Relaxed surfaces of IrGe (Pnma)

Miller indices refer to the conventional cell with roughly a = 5.6 Å, b = 3.5 Å, c = 6.3 Å. A slab's termination, or an adsorbate's site, needn't be the most stable one. Unless it was free, the lattice is the bulk crystal's, which may come from another functional.

A (011) slab (12 Ge and 12 Ir atoms), relaxed in r2SCAN:
24
Lattice="5.5686 0 0 0 7.2255 0 0 0 22.5783" pbc="T T F"
Ge 3.823 1.003 7.396
Ge 4.53 4.616 7.396
Ir 0.044 2.545 8.119
Ir 2.74 6.158 8.119
Ir 2.823 3.049 8.285
Ir 5.529 6.662 8.285
Ge 1.695 0.981 9.158
Ge 1.089 4.594 9.158
Ge 4.427 2.74 10.241
Ge 3.926 6.353 10.241
Ir 5.547 0.744 11.195
Ir 2.806 4.357 11.195
Ir 2.763 1.097 11.383
Ir 0.021 4.71 11.383
Ge 1.142 2.714 12.337
Ge 1.642 6.327 12.337
Ge 4.48 0.861 13.42
Ge 3.873 4.473 13.42
Ir 2.745 2.405 14.293
Ir 0.039 6.018 14.293
Ir 5.524 2.91 14.459
Ir 2.829 6.522 14.459
Ge 1.038 0.839 15.182
Ge 1.746 4.452 15.182

A (011) slab with H added as an adsorbate (24 Ge, 1 H and 24 Ir atoms), relaxed in r2SCAN with the first 24 atoms held:
49
Lattice="5.5686 7.2255 0 -5.5686 7.2255 0 0 0 22.5783" pbc="T T F"
Ge -1.038 4.616 6.146
Ge -1.746 8.228 6.146
Ge 3.823 8.228 6.146
Ge -1.038 11.841 6.146
Ir 0.044 2.545 6.869
Ir -2.829 6.158 6.869
Ir 2.74 6.158 6.869
Ir 0.044 9.77 6.869
Ir -0.039 6.662 7.035
Ir -2.745 10.275 7.035
Ir 2.823 10.275 7.035
Ir -0.039 13.888 7.035
Ge 1.089 4.594 7.908
Ge -3.873 8.207 7.908
Ge 1.695 8.207 7.908
Ge 1.089 11.819 7.908
Ge -1.142 2.74 8.991
Ge -1.642 6.353 8.991
Ge 3.926 6.353 8.991
Ge -1.142 9.966 8.991
Ir -0.021 0.744 9.945
Ir -2.763 4.357 9.945
Ir 2.806 4.357 9.945
Ir -0.021 7.97 9.945
Ir 0.019 4.723 10.132
Ir 2.763 8.332 10.138
Ir 0.02 11.934 10.144
Ir -2.808 8.336 10.153
Ge 1.126 2.717 11.056
Ge -3.925 6.327 11.079
Ge 1.65 6.33 11.079
Ge 1.128 9.941 11.082
Ge -1.697 4.495 12.173
Ge -1.09 8.116 12.157
Ge 4.488 8.109 12.17
Ge -1.681 11.706 12.159
Ir 0.035 6.051 13.032
Ir 2.733 9.658 13.011
Ir 0.041 13.257 13.038
Ir -0.021 2.93 13.179
Ir 2.842 6.54 13.201
Ir -2.741 6.55 13.194
Ir -2.788 9.672 13.186
Ir -0.018 10.143 13.323
Ge 1.726 4.502 13.926
Ge -4.534 8.081 13.937
Ge 1.069 8.064 13.939
Ge 1.769 11.712 13.957
H -1.49 9.865 14.319

A (011) slab with O2H added as an adsorbate (24 Ge, 1 H, 24 Ir and 2 O atoms), relaxed in r2SCAN with the first 24 atoms held:
51
Lattice="5.5686 7.2255 0 -5.5686 7.2255 0 0 0 22.5783" pbc="T T F"
Ge -1.038 4.616 6.146
Ge -1.746 8.228 6.146
Ge 3.823 8.228 6.146
Ge -1.038 11.841 6.146
Ir 0.044 2.545 6.869
Ir -2.829 6.158 6.869
Ir 2.74 6.158 6.869
Ir 0.044 9.77 6.869
Ir -0.039 6.662 7.035
Ir -2.745 10.275 7.035
Ir 2.823 10.275 7.035
Ir -0.039 13.888 7.035
Ge 1.089 4.594 7.908
Ge -3.873 8.207 7.908
Ge 1.695 8.207 7.908
Ge 1.089 11.819 7.908
Ge -1.142 2.74 8.991
Ge -1.642 6.353 8.991
Ge 3.926 6.353 8.991
Ge -1.142 9.966 8.991
Ir -0.021 0.744 9.945
Ir -2.763 4.357 9.945
Ir 2.806 4.357 9.945
Ir -0.021 7.97 9.945
Ir 0.02 4.719 10.132
Ir -2.801 8.324 10.131
Ir 2.766 8.322 10.135
Ir 0.018 11.932 10.128
Ge 1.142 2.716 11.073
Ge -3.935 6.331 11.074
Ge 1.649 6.328 11.088
Ge 1.149 9.94 11.081
Ge -1.694 4.487 12.174
Ge -1.081 8.094 12.169
Ge 4.501 8.094 12.198
Ge -1.694 11.703 12.172
Ir 0.044 6.024 13.034
Ir -2.822 9.633 13.018
Ir 2.753 9.646 13.039
Ir 0.049 13.244 13.01
Ir -0.033 2.921 13.166
Ir 2.84 6.526 13.21
Ir -2.748 6.552 13.175
Ir -0.035 10.145 13.196
Ge 1.747 4.447 13.935
Ge 1.047 8.073 13.913
Ge 1.75 11.703 13.939
Ge -4.511 8.084 14.047
O -4.745 7.975 15.855
O 0.478 2.071 16.354
H -0.466 1.948 16.529
